Relaxed surfaces of Ni3As2O8 (Cmce)

Miller indices refer to the conventional cell with roughly a = 5.9 Å, b = 11.3 Å, c = 8.2 Å. A slab's termination, or an adsorbate's site, needn't be the most stable one. Unless it was free, the lattice is the bulk crystal's, which may come from another functional.

A (130) slab (16 As, 24 Ni and 64 O atoms, net moment 16 μB), relaxed in r2SCAN+U:
104
Lattice="8.1766 0 0 0 10.5297 0 0 0 28.2252" pbc="T T F"
O 0.112 0.879 7.146
O 6.073 2.591 7.071
Ni 1.646 0.052 7.624
O 2.099 8.789 7.807
As 7.194 1.883 7.983
O 0.355 6.737 8.137
O 5.853 5.166 8.622
O 0.08 3.107 8.712
Ni 7.74 5.055 8.717
O 3.763 3.333 8.84
As 1.093 8.016 8.901
Ni 1.97 2.829 9.147
O 2.271 0.88 9.276
O 6.496 0.919 9.274
As 4.847 4.317 9.637
O 0.099 9.228 9.607
Ni 6.289 9.521 9.719
O 4.217 9.52 9.773
O 2.144 7.43 10.185
Ni 4.194 7.5 10.266
O 6.173 7.576 10.259
O 3.921 5.545 10.417
As 3.219 0.166 10.49
O 8.152 5.628 10.609
O 5.827 3.533 10.827
Ni 1.985 5.467 10.773
O 1.888 3.495 11.001
Ni 6.145 1.58 11.124
O 4.099 1.377 11.258
O 0.034 1.542 11.37
As 7.221 6.82 11.378
O 2.102 10.002 11.647
Ni 0.048 10.011 11.67
O 6.162 10.023 11.748
O 0.045 7.994 12.081
As 0.938 2.726 12.167
Ni 2.077 7.958 12.225
O 4.111 8.124 12.172
O 6.264 6.04 12.533
O 2.15 5.998 12.67
Ni 6.107 4.058 12.765
O 8.159 3.886 12.935
As 5.08 9.289 12.921
O 4.066 4.056 13.012
O 2.042 1.999 13.311
Ni 4.092 2.001 13.286
O 6.145 1.994 13.269
O 4.11 10.489 13.606
O 0.02 0.093 13.658
As 3.14 5.23 13.798
Ni 2.06 10.466 13.765
O 6.036 8.521 14.077
O 1.95 8.488 14.15
As 7.229 1.251 14.426
Ni 6.148 6.544 14.46
O 4.108 6.386 14.568
O 0.021 6.52 14.621
Ni 0.006 4.479 14.941
O 6.13 4.481 14.914
O 2.056 4.486 14.956
O 8.155 2.424 15.214
O 4.071 2.593 15.292
As 0.991 7.721 15.305
Ni 2.02 2.422 15.46
O 6.241 0.482 15.556
O 2.174 0.44 15.692
Ni 6.166 9.053 16.003
As 5.027 3.755 16.058
O 0.023 8.884 16.056
O 4.134 9.017 16.147
O 2.073 6.987 16.479
Ni 4.134 6.997 16.555
O 6.189 7.007 16.581
As 3.132 10.191 16.847
O 4.121 4.937 16.856
O 0.009 5.101 16.968
Ni 2.056 4.899 17.1
O 5.977 2.986 17.223
Ni 6.071 1.016 17.45
O 1.736 2.946 17.398
O 4.065 0.854 17.615
As 7.307 6.312 17.737
O 8.007 0.931 17.811
O 2.085 9.434 17.966
Ni 0.106 9.505 17.964
O 6.229 9.583 18.044
O 0.126 7.488 18.456
Ni 2.197 7.489 18.506
As 0.759 2.158 18.589
O 4.185 7.774 18.616
O 2.402 5.559 18.951
O 6.365 5.595 18.954
Ni 6.058 3.646 19.081
As 5.174 8.992 19.322
O 7.851 3.14 19.388
Ni 3.657 1.431 19.505
O 4.166 3.374 19.496
O 1.772 1.309 19.598
O 4.422 10.262 20.085
As 3.105 4.593 20.237
O 6.18 8.221 20.418
Ni 5.731 6.427 20.6
O 1.989 3.875 21.149
O 4.201 5.592 21.077

A (131) slab (16 As, 24 Ni and 64 O atoms, net moment 16 μB), relaxed in r2SCAN+U:
104
Lattice="10.0997 0 0 4.8796 9.1447 0 0 0 27.2515" pbc="T T F"
O 3.189 4.777 7.036
O 10.351 0.919 7.679
Ni 9.565 2.6 7.709
O 10.443 4.197 7.737
O 5.765 4.239 8.033
As 4.106 4.48 8.329
O 11.3 6.741 8.48
O 7.534 0.249 8.814
O 2.558 0.105 8.889
Ni 7.32 4.544 8.987
As 10.573 5.337 8.959
O 8.242 2.826 9.12
As 0.92 0.555 9.165
O 3.515 3.07 9.216
O 8.891 5.758 9.244
Ni 12.963 7.491 9.163
O 4.061 5.871 9.411
Ni 8.311 7.567 9.497
Ni 4.186 1.248 9.592
O 4.85 8.404 9.84
As 7.459 1.506 9.88
O 9.824 8.591 10.103
O 10.927 1.921 10.18
O 5.902 2.047 10.285
O 11.285 4.752 10.412
Ni 5.558 6.587 10.465
Ni 2.364 3.159 10.823
O 6.605 4.924 10.787
O 7.211 7.695 11.118
O 12.31 7.737 11.074
O 3.215 1.241 11.445
O 8.32 1.232 11.388
As 10.733 8.179 11.494
O 8.978 4.035 11.808
Ni 14.028 8.509 11.823
O 3.96 4.048 11.858
Ni 9.964 2.194 12.082
As 7.207 9.049 12.147
Ni 4.894 2.218 12.164
As 7.407 4.499 12.216
O 4.68 6.685 12.218
O 9.936 6.842 12.158
Ni 10.711 5.006 12.346
O 0.733 0.368 12.432
O 5.821 0.389 12.508
O 11.61 3.141 12.846
O 6.538 3.156 12.913
As 3.898 5.361 12.918
O 12.394 5.792 13.245
Ni 7.431 1.284 13.334
O 7.346 5.793 13.297
O 7.994 8.621 13.57
O 13.264 8.684 13.68
Ni 8.948 6.879 13.918
O 3.984 2.368 14.007
O 9.033 2.369 13.954
As 2.382 2.801 14.333
O 9.841 5.006 14.338
O 4.769 5.02 14.405
O 10.559 7.773 14.747
O 5.547 7.793 14.821
Ni 5.667 3.155 14.904
O 1.601 1.477 15.035
As 8.971 3.664 15.035
O 6.445 1.321 15.096
Ni 11.487 5.944 15.089
As 14.051 8.256 15.103
Ni 6.413 5.965 15.171
O 2.319 4.113 15.394
O 7.399 4.128 15.443
Ni 7.233 8.798 15.429
O 13.163 6.921 15.807
As 10.528 9.128 15.76
O 8.059 6.927 15.865
O 9.168 0.467 16.132
O 4.07 0.423 16.18
Ni 3.914 5.003 16.428
O 9.769 3.237 16.463
Ni 10.812 1.574 16.782
O 5.091 3.41 16.838
O 10.48 6.116 16.965
O 5.453 6.238 17.072
O 11.439 8.718 17.152
As 8.923 6.655 17.373
O 6.309 8.902 17.41
Ni 12.194 6.915 17.662
Ni 8.073 0.597 17.753
O 2.213 2.287 17.836
O 7.486 2.402 17.995
O 2.763 5.091 18.033
Ni 3.415 0.671 18.092
O 8.146 5.334 18.138
As 5.361 7.606 18.086
As 5.804 2.825 18.29
Ni 9.053 3.609 18.266
O 8.845 7.913 18.438
O 13.823 8.057 18.361
O 5.078 1.422 18.772
As 2.169 3.679 18.918
O 10.611 3.926 19.215
O 5.943 3.962 19.513
Ni 6.818 5.561 19.543
O 6.031 7.241 19.571
O 3.09 3.381 20.208

A (110) slab (8 As, 12 Ni and 32 O atoms, net moment 8 μB), relaxed in r2SCAN+U:
52
Lattice="6.3702 0 0 0 8.1766 0 0 0 25.5976" pbc="T T F"
O 1.662 0.127 6.919
O 6.114 2.057 7.705
As 0.996 1.005 8.093
O 4.165 7.96 8.238
Ni 4.34 1.683 8.283
O 2.332 2.138 8.775
O 2.266 6.02 8.974
Ni 2.143 4.081 9.094
O 0.438 0.055 9.456
Ni 0.314 6.25 9.524
As 3.487 7.133 9.499
O 0.245 4.182 9.595
O 4.707 2.292 10.143
O 4.756 6.18 10.147
O 2.826 8.14 10.712
Ni 2.862 2.009 10.83
As 5.966 3.185 10.818
O 2.699 4.066 10.973
Ni 0.885 0.029 11.443
O 0.815 2.097 11.434
O 0.886 6.132 11.541
O 5.375 4.102 12.103
Ni 5.215 6.139 12.1
O 5.309 0.018 12.175
As 2.086 5.047 12.21
O 3.36 1.905 12.774
O 3.337 5.991 12.823
As 4.61 0.959 13.386
O 1.388 4.106 13.422
O 1.322 0.014 13.493
Ni 1.48 2.051 13.497
O 5.811 2.045 14.056
Ni 5.812 4.115 14.153
O 5.881 6.185 14.164
O 3.997 8.155 14.622
Ni 3.835 6.098 14.768
As 0.731 7.273 14.778
O 3.872 4.052 14.886
O 1.94 2.091 15.45
O 1.99 6.382 15.453
O 0.078 0.093 16.001
Ni 0.012 2.158 16.074
As 3.21 3.042 16.098
O 6.258 4.141 16.14
Ni 4.553 8.163 16.503
O 4.43 1.928 16.622
O 4.361 6.226 16.823
Ni 2.362 5.77 17.312
O 2.533 3.871 17.359
As 5.704 5.091 17.503
O 0.585 6.146 17.887
O 5.037 4.216 18.679

A (111) slab (12 As, 18 Ni and 48 O atoms, net moment 12 μB), relaxed in r2SCAN+U with the first 30 atoms held:
78
Lattice="6.3702 0 0 2.7588 9.7157 0 0 0 27.229" pbc="T T F"
O 2.463 4.35 11.32
Ni 4.991 2.024 11.406
Ni 6.37 6.881 11.406
O 3.907 9.413 11.492
O 3.058 1.617 12.038
O 4.438 6.477 12.038
Ni 8.389 8.933 11.995
O 5.012 3.747 12.526
O 6.349 8.617 12.507
As 2.372 0.163 12.556
Ni 2.972 3.413 13.026
O 5.468 0.934 13.105
O 6.847 5.791 13.104
As 3.752 6.612 13.577
O 2.528 7.772 13.557
O 1.084 3.156 13.672
As 6.23 4.317 13.652
O 1.755 0.278 14.124
O 3.134 5.137 14.125
Ni 7.01 7.516 14.203
As 4.85 1.05 14.673
O 3.633 2.311 14.722
O 4.969 7.181 14.703
Ni 1.592 1.996 15.234
O 5.544 4.452 15.19
O 6.923 9.311 15.191
O 6.075 1.516 15.737
Ni 3.611 4.047 15.823
Ni 4.991 8.905 15.823
O 7.518 6.579 15.909
O 3.872 2.463 7.05
Ni 8.645 9.71 7.33
O 5.707 4.509 7.478
O 6.862 9.34 7.59
Ni 2.121 2.244 7.791
O 6.398 1.781 7.896
As 5.088 3.077 8.03
O 7.832 6.617 8.091
Ni 5.965 6.151 8.585
O 3.226 8.652 8.599
O 1.792 3.833 8.748
O 2.438 0.902 9.196
O 3.962 6.061 9.2
As 2.624 7.103 9.18
As 6.406 9.431 9.207
O 4.564 3.114 9.653
O 5.846 7.934 9.713
Ni 0.6 0.634 9.798
O 4.932 0.297 10.246
As 1.213 3.871 10.297
O 6.374 5.142 10.332
O 8.341 7.314 10.746
O 6.9 2.402 10.807
Ni 4.344 4.841 10.77
O 3.073 8.544 16.422
O 1.651 3.667 16.454
Ni 5.631 6.095 16.451
O 3.592 5.791 16.934
As 2.416 7.078 16.871
O 2.263 0.915 16.951
Ni 0.297 0.641 17.544
O 4.099 2.964 17.476
O 5.372 7.774 17.597
O 4.762 0.303 17.932
As 7.316 3.744 17.996
As 3.507 1.472 18.1
O 6.091 4.948 18.068
O 8.062 7.191 18.42
O 6.732 2.326 18.595
Ni 4.17 4.601 18.567
O 2.183 4.36 19.09
As 4.801 7.898 19.2
O 3.52 9.028 19.308
Ni 7.783 8.858 19.427
O 3.093 1.516 19.666
O 4.129 6.353 19.736
Ni 2.228 6.077 19.814
O 6.131 8.181 20.192
